Relaxed structures from a DFT study of P on Ge's site next to a vacancy of Ge in Ge (Fd-3m); at the measured lattice

They can include metastable forms, forms that only their symmetry keeps from distorting, and reference structures, such as a clean host or a free molecule. Many lattices were held, and may come from another functional. Learned potentials proposed many of the starting structures, and made any amorphous part.

A supercell with the defect (214 Ge and 1 P atoms, charge -3), relaxed in r2SCAN:
215
Lattice="-16.9712 0.0001 0 -0.0001 16.9732 0 0 0 -16.9735" pbc="T T T"
Ge -4.892 6.423 -16.365
Ge -16.272 0.705 -16.264
Ge -10.609 0.706 -16.265
Ge -4.943 0.703 -16.264
Ge -13.446 3.546 -16.258
Ge -7.767 3.548 -16.271
Ge -2.12 3.557 -16.267
Ge -10.611 6.372 -16.264
Ge -13.472 9.194 -16.261
Ge -7.758 9.195 -16.267
Ge -16.36 11.927 -16.301
Ge -10.609 12.014 -16.264
Ge -13.457 14.83 -16.268
Ge -7.769 14.841 -16.258
Ge -2.122 14.815 -16.261
Ge -16.334 6.456 -16.18
Ge -4.859 11.953 -16.18
Ge -0.939 8.099 -15.141
Ge -3.216 10.377 -15.141
Ge -12.019 2.13 -14.856
Ge -6.349 2.136 -14.855
Ge -0.705 2.136 -14.854
Ge -14.873 4.976 -14.874
Ge -9.178 4.966 -14.856
Ge -3.491 5.03 -14.871
Ge -12.034 7.79 -14.857
Ge -6.285 7.824 -14.871
Ge -9.178 10.61 -14.854
Ge -6.339 13.414 -14.875
Ge -9.185 16.268 -14.856
Ge -3.526 16.253 -14.857
Ge -14.886 10.615 -14.838
Ge -12.023 13.436 -14.849
Ge -0.701 13.401 -14.838
Ge -14.851 16.265 -14.849
Ge -4.927 3.582 -13.474
Ge -7.733 6.388 -13.474
Ge -2.02 6.49 -13.536
Ge -16.335 9.138 -13.505
Ge -4.825 9.295 -13.536
Ge -2.177 11.952 -13.505
Ge -13.436 0.712 -13.438
Ge -7.767 0.714 -13.443
Ge -2.12 0.709 -13.443
Ge -10.6 3.548 -13.443
Ge -16.264 3.556 -13.438
Ge -13.453 6.37 -13.44
Ge -10.605 9.195 -13.443
Ge -13.444 12.012 -13.443
Ge -7.759 12.023 -13.438
Ge -16.275 14.844 -13.443
Ge -4.945 14.834 -13.44
Ge -10.603 14.852 -13.438
Ge -0.728 4.992 -12.065
Ge -14.875 7.806 -12.05
Ge -3.519 7.796 -12.087
Ge -6.323 10.587 -12.065
Ge -0.698 10.618 -12.066
Ge -3.509 13.412 -12.05
Ge -14.854 2.131 -12.028
Ge -9.185 2.13 -12.03
Ge -3.529 2.147 -12.043
Ge -12.023 4.964 -12.033
Ge -6.347 4.968 -12.035
Ge -9.167 7.786 -12.043
Ge -12.019 10.611 -12.023
Ge -14.85 13.437 -12.024
Ge -9.184 13.433 -12.028
Ge -12.02 16.268 -12.024
Ge -6.351 16.265 -12.034
Ge -0.704 16.268 -12.023
Ge -16.265 0.713 -10.605
Ge -10.604 0.711 -10.611
Ge -4.941 0.716 -10.623
Ge -13.437 3.544 -10.611
Ge -7.767 3.548 -10.621
Ge -2.108 3.557 -10.627
Ge -16.267 6.37 -10.627
Ge -10.598 6.374 -10.623
Ge -4.921 6.394 -10.638
Ge -13.445 9.189 -10.616
Ge -7.758 9.208 -10.627
Ge -2.116 9.2 -10.641
Ge -16.274 12.013 -10.618
Ge -10.601 12.022 -10.605
Ge -4.945 12.02 -10.627
Ge -13.438 14.85 -10.606
Ge -2.127 14.843 -10.616
Ge -7.771 14.851 -10.611
Ge -12.023 2.126 -9.196
Ge -6.357 2.127 -9.205
Ge -0.713 2.134 -9.198
Ge -14.858 4.963 -9.201
Ge -9.187 4.958 -9.205
Ge -3.53 4.963 -9.21
Ge -12.019 7.786 -9.196
Ge -6.352 7.785 -9.21
Ge -0.709 7.79 -9.21
Ge -14.85 10.611 -9.195
Ge -9.181 10.603 -9.198
Ge -3.526 10.606 -9.21
Ge -12.022 13.433 -9.19
Ge -6.353 13.429 -9.201
Ge -0.705 13.437 -9.196
Ge -14.854 16.265 -9.19
Ge -9.189 16.265 -9.196
Ge -3.53 16.269 -9.196
Ge -13.439 0.707 -7.775
Ge -7.773 0.707 -7.783
Ge -2.118 0.71 -7.775
Ge -16.267 3.543 -7.777
Ge -10.607 3.542 -7.783
Ge -4.941 3.543 -7.792
Ge -13.448 6.371 -7.774
Ge -7.772 6.374 -7.792
Ge -2.118 6.374 -7.784
Ge -16.271 9.194 -7.777
Ge -10.605 9.198 -7.775
Ge -4.941 9.197 -7.785
Ge -13.44 12.018 -7.768
Ge -7.771 12.02 -7.777
Ge -2.122 12.016 -7.777
Ge -16.269 14.848 -7.768
Ge -10.607 14.849 -7.775
Ge -4.944 14.839 -7.775
Ge -14.856 2.123 -6.36
Ge -9.194 2.121 -6.368
Ge -3.535 2.129 -6.364
Ge -12.028 4.954 -6.366
Ge -6.365 4.95 -6.381
Ge -0.708 4.964 -6.358
Ge -9.185 7.78 -6.364
Ge -3.527 7.788 -6.361
Ge -12.028 10.599 -6.352
Ge -6.351 10.608 -6.358
Ge -0.708 10.608 -6.352
Ge -14.861 13.427 -6.35
Ge -9.192 13.431 -6.36
Ge -12.027 16.261 -6.359
Ge -6.361 16.26 -6.366
Ge -0.716 16.26 -6.352
Ge -14.864 7.782 -6.347
Ge -3.533 13.423 -6.347
Ge -4.945 0.701 -4.95
Ge -7.779 3.536 -4.954
Ge -10.613 6.37 -4.95
Ge -4.955 6.36 -4.962
Ge -16.271 0.704 -4.938
Ge -10.611 0.703 -4.945
Ge -13.446 3.54 -4.943
Ge -2.123 3.545 -4.941
Ge -16.295 6.38 -4.913
Ge -13.456 9.201 -4.927
Ge -7.77 9.192 -4.941
Ge -2.122 9.194 -4.926
Ge -16.271 12.016 -4.921
Ge -10.611 12.016 -4.938
Ge -4.935 11.992 -4.913
Ge -13.443 14.844 -4.939
Ge -7.775 14.841 -4.943
Ge -2.114 14.831 -4.927
Ge -12.031 2.119 -3.531
Ge -6.368 2.113 -3.542
Ge -0.709 2.131 -3.524
Ge -9.202 4.947 -3.541
Ge -14.855 4.962 -3.526
Ge -3.548 4.958 -3.53
Ge -12.03 7.78 -3.531
Ge -6.357 7.767 -3.53
Ge -0.715 7.814 -3.47
Ge -14.896 10.574 -3.489
Ge -9.184 10.607 -3.524
Ge -3.501 10.601 -3.469
Ge -12.034 13.423 -3.521
Ge -6.353 13.432 -3.526
Ge -0.741 13.391 -3.489
Ge -14.864 16.253 -3.521
Ge -9.196 16.257 -3.531
Ge -3.535 16.258 -3.531
Ge -13.451 0.706 -2.113
Ge -7.78 0.7 -2.118
Ge -2.121 0.7 -2.113
Ge -10.614 3.535 -2.118
Ge -4.957 3.525 -2.127
Ge -16.296 3.574 -2.106
Ge -13.45 6.38 -2.104
Ge -7.789 6.359 -2.127
Ge -2.209 6.412 -2.078
Ge -4.904 9.106 -2.078
Ge -10.614 9.194 -2.113
Ge -13.464 12.012 -2.11
Ge -7.741 11.991 -2.106
Ge -16.275 14.823 -2.11
Ge -10.608 14.836 -2.113
Ge -4.935 14.837 -2.104
Ge -16.365 9.271 -1.992
Ge -2.045 11.922 -1.992
Ge -14.866 2.139 -0.705
Ge -9.188 2.126 -0.707
Ge -3.529 2.128 -0.703
Ge -12.027 4.957 -0.708
Ge -6.352 4.963 -0.719
Ge -0.717 5.02 -0.674
Ge -14.895 7.777 -0.705
Ge -9.186 7.786 -0.703
P -3.463 7.852 -0.662
Ge -12.038 10.601 -0.697
Ge -6.295 10.599 -0.674
Ge -14.897 13.39 -0.672
Ge -9.176 13.421 -0.705
Ge -3.538 13.392 -0.705
Ge -0.714 16.249 -0.697
Ge -12.032 16.256 -0.698
Ge -6.358 16.26 -0.708
Ge -1.014 10.301 -0.345
